Relaxed point defects in PbZrSc2S6 (C2/m)

Each is one defect in a periodic cell, named by the atoms that it adds and removes. Nearby atoms may have rearranged, and its site needn't be the most stable one. Unless it was free, the lattice is the bulk crystal's, which may come from another functional.

One S vacancy (Pb6S35Sc12Zr6), relaxed in r2SCAN+rVV10:
59
Lattice="0 11.1094 0 -9.6222 -5.5547 -0.0038 -4.2339 -11.1094 13.6851" pbc="T T T"
Sc -6.41 1.861 0.025
Sc -3.187 3.732 0.042
Zr -6.391 5.568 0.024
Zr -3.245 0.017 0.078
Sc -9.6 3.719 0.069
Sc -3.202 7.419 0.059
S -8.527 -5.502 1.479
S -5.371 -3.66 1.456
S -2.142 -1.834 1.487
S -5.373 -0.014 1.466
S -8.548 1.82 1.469
S -2.102 1.87 1.475
S -5.338 3.735 1.466
S -2.049 5.561 1.455
Pb -7.79 -0.471 2.847
Pb -10.679 -5.561 3.482
Pb -4.256 5.572 3.476
S -9.599 -7.389 5.409
S -6.409 -5.552 5.41
S -9.592 -3.711 5.415
S -3.177 -3.704 5.42
S -6.395 -1.859 5.406
S -9.624 -0.019 5.4
S -3.18 0.005 5.412
S -6.387 1.84 5.387
S -3.176 3.71 5.403
Zr -8.525 -5.557 6.85
Sc -8.521 -1.827 6.83
Zr -11.714 -0.005 6.835
Zr -5.362 0.016 6.756
Sc -8.512 1.82 6.778
Sc -5.333 3.68 6.829
Sc -11.744 -7.393 6.86
Sc -11.741 -3.706 6.861
Sc -5.327 -3.695 6.853
S -10.655 -9.264 8.272
S -7.478 -7.407 8.285
S -10.654 -5.55 8.296
S -4.244 -5.565 8.284
S -7.472 -3.719 8.305
S -10.665 -1.836 8.3
S -4.262 -1.827 8.283
S -7.439 0.007 8.267
S -4.261 1.833 8.28
Pb -9.567 -11.058 10.212
Pb -6.385 -5.575 10.18
Pb -3.211 -0.011 10.209
S -11.71 -11.095 12.242
S -5.296 -3.624 12.241
S -8.486 -9.251 12.296
S -11.709 -7.374 12.291
S -5.23 -7.397 12.328
S -8.502 -5.529 12.293
S -11.747 -3.677 12.31
S -8.444 -1.819 12.256
S -5.334 -0.021 12.281
Sc -10.564 -12.942 13.576
Zr -4.268 -5.434 13.558
Sc -4.287 -9.374 13.656
